Relaxed structures: Cmc21 Si2N2O(110) on 4H SiC(11-20)

2 cells of Si2N2O(110) on 1 of SiC(11-20), with [1-10] along [1-100]; the film is strained by +3.8% and +2.1% in the plane and −1.7% along its normal. The learned potential PET-MAD placed the film on the substrate, for up to three pairs of terminations. DFT then relaxed up to 6 Å on each side of the interface, with the rest of the substrate held and the rest of the film rigid, and the same atoms of each slab alone.

The strained slab of Cmc21 Si2N2O(110) alone (32 N, 16 O and 32 Si atoms), relaxed in r2SCAN+rVV10:
80
Lattice="5.3243 0 0 0 10.0628 0 0 0 30.24" pbc="T T F"
N 2.722 1.791 6.732
N 2.722 6.823 6.733
Si 2.354 0.291 7.152
Si 2.354 5.322 7.152
O 0.852 4.78 7.266
O 0.852 9.811 7.266
N 3.546 4.309 7.787
N 3.546 9.34 7.786
Si 3.289 2.586 8.077
Si 3.289 7.618 8.077
Si 4.976 0.097 8.361
Si 4.976 5.129 8.361
N 4.78 1.809 8.658
N 4.781 6.841 8.659
O 2.142 2.496 9.274
O 2.142 7.528 9.275
Si 0.58 2.623 9.731
Si 0.58 7.655 9.731
N 0.14 4.322 9.812
N 0.14 9.354 9.812
Si 0.053 0.11 11.341
N 0.458 1.803 11.253
Si 0.053 5.141 11.341
N 0.458 6.834 11.253
O 3.855 4.95 11.89
O 3.855 9.982 11.89
N 1.193 4.328 12.384
N 1.193 9.359 12.384
Si 0.939 2.622 12.707
Si 0.939 7.653 12.707
Si 2.628 0.109 12.948
Si 2.628 5.14 12.948
N 2.373 1.813 13.273
N 2.373 6.845 13.273
O 5.04 2.432 13.772
O 5.04 7.464 13.772
Si 3.512 2.623 14.319
Si 3.512 7.655 14.319
N 3.101 4.32 14.404
N 3.101 9.351 14.404
N 3.407 1.804 15.841
N 3.407 6.835 15.841
Si 3.003 0.105 15.927
Si 3.003 5.137 15.927
O 1.478 4.95 16.48
O 1.478 9.982 16.48
N 4.14 4.328 16.974
N 4.14 9.359 16.974
Si 3.886 2.622 17.297
Si 3.886 7.653 17.297
Si 0.251 0.109 17.538
Si 0.251 5.14 17.538
N 5.32 1.813 17.863
N 5.32 6.845 17.863
O 2.662 2.432 18.362
O 2.662 7.464 18.362
Si 1.137 2.626 18.904
Si 1.137 7.658 18.904
N 0.735 4.319 18.989
N 0.735 9.351 18.989
N 1.043 1.808 20.43
N 1.043 6.839 20.43
Si 0.612 0.109 20.509
Si 0.612 5.14 20.509
O 4.377 5.001 20.973
O 4.377 10.032 20.973
N 1.737 4.325 21.576
N 1.737 9.356 21.576
Si 1.536 2.613 21.881
Si 1.536 7.645 21.881
Si 3.221 0.072 22.162
Si 3.221 5.103 22.162
N 2.97 1.793 22.442
N 2.97 6.825 22.442
O 0.337 2.263 22.976
O 0.337 7.294 22.976
Si 4.158 2.81 23.073
Si 4.158 7.841 23.073
N 3.781 4.304 23.51
N 3.781 9.336 23.51
